Relaxed surfaces of MgPd2Pb (I4/mmm)

Miller indices refer to the conventional cell with roughly a = 4.6 Å, c = 13.5 Å. A slab's termination, or an adsorbate's site, needn't be the most stable one. Unless it was free, the lattice is the bulk crystal's, which may come from another functional.

A (114) slab with H added as an adsorbate (1 H, 8 Mg, 8 Pb and 16 Pd atoms), relaxed in RPBE with the first 16 atoms held:
33
Lattice="6.6826 0 0 3.3413 9.5352 0 0 0 21.6314" pbc="T T F"
Pb 3.341 1.164 5.567
Pb 3.341 6.015 5.632
Mg 6.683 1.205 6.122
Mg 6.683 5.946 6.132
Pd 1.785 3.562 6.223
Pd 4.897 3.562 6.223
Pd 5.144 8.315 6.233
Pd 8.221 8.315 6.233
Pd 1.806 1.181 8.243
Pd 4.876 1.181 8.243
Pd 4.913 5.959 8.312
Pd 8.452 5.959 8.312
Mg 3.341 3.616 8.44
Pb 6.683 3.57 8.401
Pb 3.341 8.415 8.42
Mg 6.683 8.349 8.47
Mg 6.683 1.365 10.639
Pb 3.341 1.321 10.75
Mg 3.341 6.107 10.723
Pb 6.683 6.177 10.684
Pd 1.755 3.776 10.782
Pd 4.927 3.776 10.782
Pd 4.873 8.562 10.906
Pd 8.492 8.562 10.906
Pd 1.469 1.39 12.945
Pd 5.213 1.39 12.945
Pd 4.992 6.093 12.909
Pd 8.374 6.093 12.909
Mg 6.683 3.805 12.987
Mg 6.683 8.476 13.024
Pb 3.341 3.714 13.429
Pb 3.341 8.41 13.526
H 6.683 1.85 13.89

A (114) slab with H added as an adsorbate (1 H, 8 Mg, 8 Pb and 16 Pd atoms), relaxed in RPBE with the first 16 atoms held:
33
Lattice="6.6826 0 0 3.3413 9.5352 0 0 0 21.6314" pbc="T T F"
Pb 3.341 1.164 5.567
Pb 3.341 6.015 5.632
Mg 6.683 1.205 6.122
Mg 6.683 5.946 6.132
Pd 1.785 3.562 6.223
Pd 4.897 3.562 6.223
Pd 5.144 8.315 6.233
Pd 8.221 8.315 6.233
Pd 1.806 1.181 8.243
Pd 4.876 1.181 8.243
Pd 4.913 5.959 8.312
Pd 8.452 5.959 8.312
Mg 3.341 3.616 8.44
Pb 6.683 3.57 8.401
Pb 3.341 8.415 8.42
Mg 6.683 8.349 8.47
Pb 3.341 1.281 10.658
Mg 3.341 6.08 10.719
Pb 6.683 6.115 10.711
Mg 6.683 1.346 10.761
Pd 1.781 3.708 10.869
Pd 4.902 3.708 10.869
Pd 4.893 8.523 10.85
Pd 8.472 8.523 10.85
Pd 4.961 6.177 12.916
Pd 8.404 6.177 12.916
Pd 1.689 1.363 13.016
Pd 4.994 1.363 13.016
Mg 6.683 3.732 13.031
Mg 6.683 8.464 13.027
Pb 3.341 3.833 13.531
Pb 3.341 8.54 13.529
H 3.341 0.937 13.713

A (114) slab with CO added as an adsorbate (1 C, 8 Mg, 1 O, 8 Pb and 16 Pd atoms), relaxed in RPBE with the first 16 atoms held:
34
Lattice="6.6826 0 0 3.3413 9.5352 0 0 0 21.6314" pbc="T T F"
Pb 3.341 1.164 5.567
Pb 3.341 6.015 5.632
Mg 6.683 1.205 6.122
Mg 6.683 5.946 6.132
Pd 1.785 3.562 6.223
Pd 4.897 3.562 6.223
Pd 5.144 8.315 6.233
Pd 8.221 8.315 6.233
Pd 1.806 1.181 8.243
Pd 4.876 1.181 8.243
Pd 4.913 5.959 8.312
Pd 8.452 5.959 8.312
Mg 3.341 3.616 8.44
Pb 6.683 3.57 8.401
Pb 3.341 8.415 8.42
Mg 6.683 8.349 8.47
Mg 6.683 1.352 10.645
Pb 3.318 1.306 10.677
Pb 6.681 6.178 10.709
Pd 1.761 3.8 10.778
Pd 4.918 3.795 10.813
Mg 3.389 6.109 10.757
Pd 8.475 8.551 10.863
Pd 4.858 8.47 10.992
Pd 1.529 1.418 12.878
Pd 5.113 1.484 12.862
Pd 8.48 6.199 12.887
Mg 6.697 3.777 12.961
Mg 6.722 8.64 13.027
Pd 5.192 6.267 13.281
Pb 3.302 3.739 13.421
Pb 3.289 8.626 13.553
C 5.695 6.085 15.125
O 5.941 6.013 16.256

A (114) slab with CO added as an adsorbate (1 C, 8 Mg, 1 O, 8 Pb and 16 Pd atoms), relaxed in RPBE with the first 16 atoms held:
34
Lattice="6.6826 0 0 3.3413 9.5352 0 0 0 21.6314" pbc="T T F"
Pb 3.341 1.164 5.567
Pb 3.341 6.015 5.632
Mg 6.683 1.205 6.122
Mg 6.683 5.946 6.132
Pd 1.785 3.562 6.223
Pd 4.897 3.562 6.223
Pd 5.144 8.315 6.233
Pd 8.221 8.315 6.233
Pd 1.806 1.181 8.243
Pd 4.876 1.181 8.243
Pd 4.913 5.959 8.312
Pd 8.452 5.959 8.312
Mg 3.341 3.616 8.44
Pb 6.683 3.57 8.401
Pb 3.341 8.415 8.42
Mg 6.683 8.349 8.47
Mg 6.683 1.35 10.62
Pb 6.683 6.19 10.631
Mg 3.341 6.074 10.708
Pb 3.341 1.271 10.773
Pd 1.762 3.705 10.79
Pd 4.92 3.705 10.79
Pd 4.844 8.564 10.983
Pd 8.521 8.564 10.983
Mg 6.683 3.811 12.921
Pd 5.031 6.011 12.865
Pd 8.334 6.011 12.865
Pd 1.418 1.364 13.02
Pd 5.264 1.364 13.02
Mg 6.683 8.413 13.051
Pb 3.341 3.677 13.463
Pb 3.341 8.197 13.592
C 6.683 1.665 14.493
O 6.683 1.788 15.67

A (114) slab (8 Mg, 8 Pb and 16 Pd atoms), relaxed in RPBE with the first 16 atoms held:
32
Lattice="6.6826 0 0 3.3413 9.5352 0 0 0 21.6314" pbc="T T F"
Pb 3.341 1.164 5.567
Pb 3.341 6.015 5.632
Mg 6.683 1.205 6.122
Mg 6.683 5.946 6.132
Pd 1.785 3.562 6.223
Pd 4.897 3.562 6.223
Pd 5.144 8.315 6.233
Pd 8.221 8.315 6.233
Pd 1.806 1.181 8.243
Pd 4.876 1.181 8.243
Pd 4.913 5.959 8.312
Pd 8.452 5.959 8.312
Mg 3.341 3.616 8.44
Pb 6.683 3.57 8.401
Pb 3.341 8.415 8.42
Mg 6.683 8.349 8.47
Pb 3.338 1.307 10.699
Mg 6.679 1.373 10.661
Mg 3.341 6.108 10.702
Pb 6.683 6.162 10.735
Pd 1.763 3.767 10.816
Pd 4.918 3.767 10.81
Pd 4.868 8.55 10.885
Pd 8.492 8.551 10.894
Pd 1.536 1.416 12.892
Pd 5.136 1.418 12.896
Pd 4.901 6.175 12.917
Pd 8.465 6.168 12.917
Mg 6.678 3.784 12.996
Mg 6.675 8.52 13.013
Pb 3.339 3.72 13.471
Pb 3.335 8.569 13.574
